Relaxed surfaces of O7Ni8 (P-3m1)

Miller indices refer to the conventional cell with roughly a = 2.9 Å, c = 18.8 Å. A slab's termination, or an adsorbate's site, needn't be the most stable one. Unless it was free, the lattice is the bulk crystal's, which may come from another functional.

A (01-15) slab with O added as an adsorbate (Ni64O57, net moment 2 μB), relaxed in r2SCAN with the first 60 atoms held:
121
Lattice="5.8297 0 0 -1.4574 22.6892 0 0 0 20.6273" pbc="T T F"
Ni 0 12.521 5.732
Ni 2.915 12.521 5.732
O 1.457 13.988 5.711
O 4.372 13.988 5.711
Ni 0 15.462 5.743
Ni 2.915 15.462 5.743
O 1.457 11.08 5.781
O 4.372 11.08 5.781
O 1.457 16.934 5.775
O 4.372 16.934 5.775
Ni 0 18.405 5.835
Ni 2.915 18.405 5.835
O 1.457 19.879 5.879
O 4.372 19.879 5.879
Ni 0 21.349 5.94
Ni 2.915 21.349 5.94
O 0 0.135 5.984
O 2.915 0.135 5.984
Ni 1.457 1.607 6.045
Ni 4.372 1.607 6.045
Ni 0 9.661 5.982
Ni 2.915 9.661 5.982
O 0 3.084 6.091
O 2.915 3.084 6.091
Ni 1.457 4.563 6.156
Ni 4.372 4.563 6.156
O 0 6.029 6.224
O 2.915 6.029 6.224
Ni 1.457 7.54 6.292
Ni 4.372 7.54 6.292
Ni 1.457 10.997 7.814
Ni 4.372 10.997 7.814
O 0 12.47 7.781
O 2.915 12.47 7.781
Ni 1.457 13.945 7.758
Ni 4.372 13.945 7.758
O 0 15.413 7.794
O 2.915 15.413 7.794
Ni 1.457 16.882 7.83
Ni 4.372 16.882 7.83
O 0 18.351 7.891
O 2.915 18.351 7.891
Ni 1.457 19.819 7.934
Ni 4.372 19.819 7.934
Ni 0 0.07 8.038
Ni 2.915 0.07 8.038
O 0 21.29 7.997
O 2.915 21.29 7.997
O 1.457 1.542 8.101
O 4.372 1.542 8.101
Ni 0 3.011 8.142
Ni 2.915 3.011 8.142
O 1.457 4.482 8.211
O 4.372 4.482 8.211
Ni 0 5.952 8.25
Ni 2.915 5.952 8.25
O 1.457 7.428 8.323
O 4.372 7.428 8.323
Ni 0 8.908 8.322
Ni 2.915 8.908 8.322
Ni -0.015 12.344 9.847
Ni 2.931 12.339 9.808
O 1.458 13.823 9.845
O 4.377 13.869 9.795
Ni 0.009 15.336 9.862
Ni 2.908 15.33 9.872
O 1.459 16.807 9.911
O 4.371 16.802 9.914
Ni -0.001 18.278 9.982
Ni 2.916 18.278 9.981
O 1.457 19.743 10.026
O 4.372 19.743 10.025
Ni 0 21.217 10.088
Ni 2.915 21.217 10.088
O -1.457 22.682 10.13
O 1.457 22.682 10.13
Ni 1.458 1.465 10.192
Ni 4.372 1.465 10.192
O 0.001 2.93 10.236
O 2.915 2.93 10.236
Ni 1.458 4.399 10.296
Ni 4.373 4.399 10.296
O 0.002 5.865 10.334
O 2.914 5.862 10.335
O 0.012 8.807 10.342
O 2.907 8.79 10.35
Ni 1.423 10.308 10.269
Ni 4.396 10.273 10.298
Ni 1.46 7.336 10.366
Ni 4.371 7.333 10.366
Ni 4.396 13.83 11.828
Ni 1.429 13.775 11.871
O 0.016 15.279 11.884
O 2.896 15.272 11.894
Ni 1.46 16.744 11.965
Ni 4.369 16.742 11.967
O -0.003 18.206 12.034
O 2.916 18.208 12.034
Ni 1.457 19.687 12.082
Ni 4.372 19.687 12.082
O 0 21.151 12.142
O 2.914 21.151 12.142
O 1.458 1.404 12.248
O 4.373 1.403 12.248
Ni 1.458 22.628 12.187
Ni 4.372 22.628 12.187
Ni 0.001 2.878 12.292
Ni 2.915 2.878 12.292
O 4.377 10.084 12.306
O 1.437 10.35 12.268
Ni 2.897 11.603 12.347
O 1.458 4.348 12.354
O 4.373 4.342 12.352
Ni 0.002 5.816 12.384
Ni 2.915 5.816 12.385
O 1.458 7.314 12.422
O 4.374 7.265 12.414
Ni -0.001 8.747 12.379
Ni 2.919 8.745 12.374
Ni -0.015 11.632 12.409
O 4.33 12.531 13.08

A (01-15) slab with SH added as an adsorbate (HNi64O56S, net moment 1 μB), relaxed in r2SCAN with the first 60 atoms held:
122
Lattice="5.8297 0 0 -1.4574 22.6892 0 0 0 20.6273" pbc="T T F"
Ni 0 12.521 5.732
Ni 2.915 12.521 5.732
O 1.457 13.988 5.711
O 4.372 13.988 5.711
Ni 0 15.462 5.743
Ni 2.915 15.462 5.743
O 1.457 11.08 5.781
O 4.372 11.08 5.781
O 1.457 16.934 5.775
O 4.372 16.934 5.775
Ni 0 18.405 5.835
Ni 2.915 18.405 5.835
O 1.457 19.879 5.879
O 4.372 19.879 5.879
Ni 0 21.349 5.94
Ni 2.915 21.349 5.94
O 0 0.135 5.984
O 2.915 0.135 5.984
Ni 1.457 1.607 6.045
Ni 4.372 1.607 6.045
Ni 0 9.661 5.982
Ni 2.915 9.661 5.982
O 0 3.084 6.091
O 2.915 3.084 6.091
Ni 1.457 4.563 6.156
Ni 4.372 4.563 6.156
O 0 6.029 6.224
O 2.915 6.029 6.224
Ni 1.457 7.54 6.292
Ni 4.372 7.54 6.292
Ni 1.457 10.997 7.814
Ni 4.372 10.997 7.814
O 0 12.47 7.781
O 2.915 12.47 7.781
Ni 1.457 13.945 7.758
Ni 4.372 13.945 7.758
O 0 15.413 7.794
O 2.915 15.413 7.794
Ni 1.457 16.882 7.83
Ni 4.372 16.882 7.83
O 0 18.351 7.891
O 2.915 18.351 7.891
Ni 1.457 19.819 7.934
Ni 4.372 19.819 7.934
Ni 0 0.07 8.038
Ni 2.915 0.07 8.038
O 0 21.29 7.997
O 2.915 21.29 7.997
O 1.457 1.542 8.101
O 4.372 1.542 8.101
Ni 0 3.011 8.142
Ni 2.915 3.011 8.142
O 1.457 4.482 8.211
O 4.372 4.482 8.211
Ni 0 5.952 8.25
Ni 2.915 5.952 8.25
O 1.457 7.428 8.323
O 4.372 7.428 8.323
Ni 0 8.908 8.322
Ni 2.915 8.908 8.322
Ni 0.003 12.376 9.825
Ni 2.913 12.376 9.827
O 1.457 13.858 9.82
O 4.373 13.862 9.798
Ni 0 15.342 9.876
Ni 2.916 15.342 9.876
O 1.458 16.804 9.916
O 4.373 16.809 9.91
Ni 0.001 18.276 9.985
Ni 2.914 18.276 9.985
O 1.458 19.744 10.026
O 4.372 19.744 10.026
Ni 0 21.215 10.089
Ni 2.915 21.215 10.089
O -1.457 22.684 10.13
O 1.457 22.684 10.13
Ni 1.457 1.465 10.193
Ni 4.372 1.465 10.193
O 0 2.934 10.236
O 2.915 2.934 10.236
Ni 1.457 4.402 10.297
Ni 4.372 4.402 10.296
O -0.001 5.871 10.334
O 2.915 5.871 10.334
O -0.003 8.815 10.348
O 2.918 8.816 10.349
Ni 1.459 10.287 10.315
Ni 4.369 10.3 10.328
Ni 1.457 7.338 10.368
Ni 4.372 7.34 10.37
Ni 1.461 13.668 11.791
Ni 4.378 13.791 11.801
O -0.014 15.264 11.898
O 2.931 15.262 11.897
Ni 1.458 16.708 11.971
Ni 4.373 16.727 11.97
O 0.004 18.2 12.036
O 2.912 18.2 12.036
Ni 1.458 19.676 12.083
Ni 4.373 19.677 12.082
O 0 21.149 12.143
O 2.915 21.149 12.143
O 1.458 1.405 12.248
O 4.372 1.405 12.248
Ni -0.083 11.625 12.233
Ni 3.01 11.633 12.246
Ni 1.458 22.624 12.187
Ni 4.372 22.624 12.187
Ni 0 2.878 12.292
Ni 2.915 2.878 12.292
O 1.453 10.179 12.309
O 1.457 4.349 12.352
O 4.372 4.349 12.352
Ni -0.001 5.819 12.384
Ni 2.915 5.819 12.385
O 1.457 7.288 12.415
O 4.371 7.302 12.419
Ni 0.009 8.754 12.393
Ni 2.904 8.757 12.394
O 4.373 10.203 12.352
S 1.521 12.656 13.775
H 1.641 13.828 14.448

A (01-15) slab with SH added as an adsorbate (HNi64O56S, net moment 1 μB), relaxed in r2SCAN with the first 60 atoms held:
122
Lattice="5.8297 0 0 -1.4574 22.6892 0 0 0 20.6273" pbc="T T F"
Ni 0 12.521 5.732
Ni 2.915 12.521 5.732
O 1.457 13.988 5.711
O 4.372 13.988 5.711
Ni 0 15.462 5.743
Ni 2.915 15.462 5.743
O 1.457 11.08 5.781
O 4.372 11.08 5.781
O 1.457 16.934 5.775
O 4.372 16.934 5.775
Ni 0 18.405 5.835
Ni 2.915 18.405 5.835
O 1.457 19.879 5.879
O 4.372 19.879 5.879
Ni 0 21.349 5.94
Ni 2.915 21.349 5.94
O 0 0.135 5.984
O 2.915 0.135 5.984
Ni 1.457 1.607 6.045
Ni 4.372 1.607 6.045
Ni 0 9.661 5.982
Ni 2.915 9.661 5.982
O 0 3.084 6.091
O 2.915 3.084 6.091
Ni 1.457 4.563 6.156
Ni 4.372 4.563 6.156
O 0 6.029 6.224
O 2.915 6.029 6.224
Ni 1.457 7.54 6.292
Ni 4.372 7.54 6.292
Ni 1.457 10.997 7.814
Ni 4.372 10.997 7.814
O 0 12.47 7.781
O 2.915 12.47 7.781
Ni 1.457 13.945 7.758
Ni 4.372 13.945 7.758
O 0 15.413 7.794
O 2.915 15.413 7.794
Ni 1.457 16.882 7.83
Ni 4.372 16.882 7.83
O 0 18.351 7.891
O 2.915 18.351 7.891
Ni 1.457 19.819 7.934
Ni 4.372 19.819 7.934
Ni 0 0.07 8.038
Ni 2.915 0.07 8.038
O 0 21.29 7.997
O 2.915 21.29 7.997
O 1.457 1.542 8.101
O 4.372 1.542 8.101
Ni 0 3.011 8.142
Ni 2.915 3.011 8.142
O 1.457 4.482 8.211
O 4.372 4.482 8.211
Ni 0 5.952 8.25
Ni 2.915 5.952 8.25
O 1.457 7.428 8.323
O 4.372 7.428 8.323
Ni 0 8.908 8.322
Ni 2.915 8.908 8.322
Ni 0.004 12.381 9.813
Ni 2.891 12.375 9.839
O 1.448 13.854 9.833
O 4.373 13.856 9.808
Ni 0.004 15.346 9.87
Ni 2.921 15.337 9.876
O 1.465 16.806 9.913
O 4.378 16.811 9.907
Ni 0.006 18.279 9.984
Ni 2.919 18.278 9.983
O 1.461 19.745 10.025
O 4.376 19.745 10.026
Ni 0.003 21.217 10.089
Ni 2.918 21.217 10.089
O -1.455 22.685 10.13
O 1.459 22.685 10.13
Ni 1.459 1.466 10.193
Ni 4.374 1.466 10.193
O 0.001 2.933 10.235
O 2.916 2.933 10.236
Ni 1.458 4.401 10.297
Ni 4.373 4.401 10.297
O 0.001 5.869 10.334
O 2.915 5.87 10.332
O -0.001 8.806 10.341
O 2.916 8.818 10.346
Ni 1.475 10.288 10.305
Ni 4.345 10.297 10.305
Ni 1.458 7.336 10.367
Ni 4.373 7.338 10.371
Ni 4.449 13.785 11.817
Ni 1.472 13.719 11.851
O 0.007 15.273 11.889
O 2.954 15.276 11.89
Ni 1.476 16.722 11.969
Ni 4.386 16.738 11.964
O 0.013 18.204 12.035
O 2.921 18.206 12.035
Ni 1.464 19.682 12.082
Ni 4.379 19.683 12.082
O 0.004 21.152 12.143
O 2.92 21.152 12.143
O 1.46 1.406 12.248
O 4.374 1.406 12.248
Ni -0.05 11.548 12.151
Ni 3.123 11.713 12.229
Ni 1.461 22.627 12.187
Ni 4.375 22.627 12.187
Ni 0.002 2.879 12.292
Ni 2.916 2.879 12.292
O 1.443 10.198 12.312
O 4.395 10.164 12.346
O 1.458 4.348 12.352
O 4.374 4.347 12.352
Ni 0 5.819 12.385
Ni 2.918 5.82 12.385
O 1.465 7.289 12.414
O 4.368 7.292 12.416
Ni 0.019 8.743 12.389
Ni 2.908 8.77 12.392
S 2.065 12.82 13.784
H 2.814 13.887 14.149
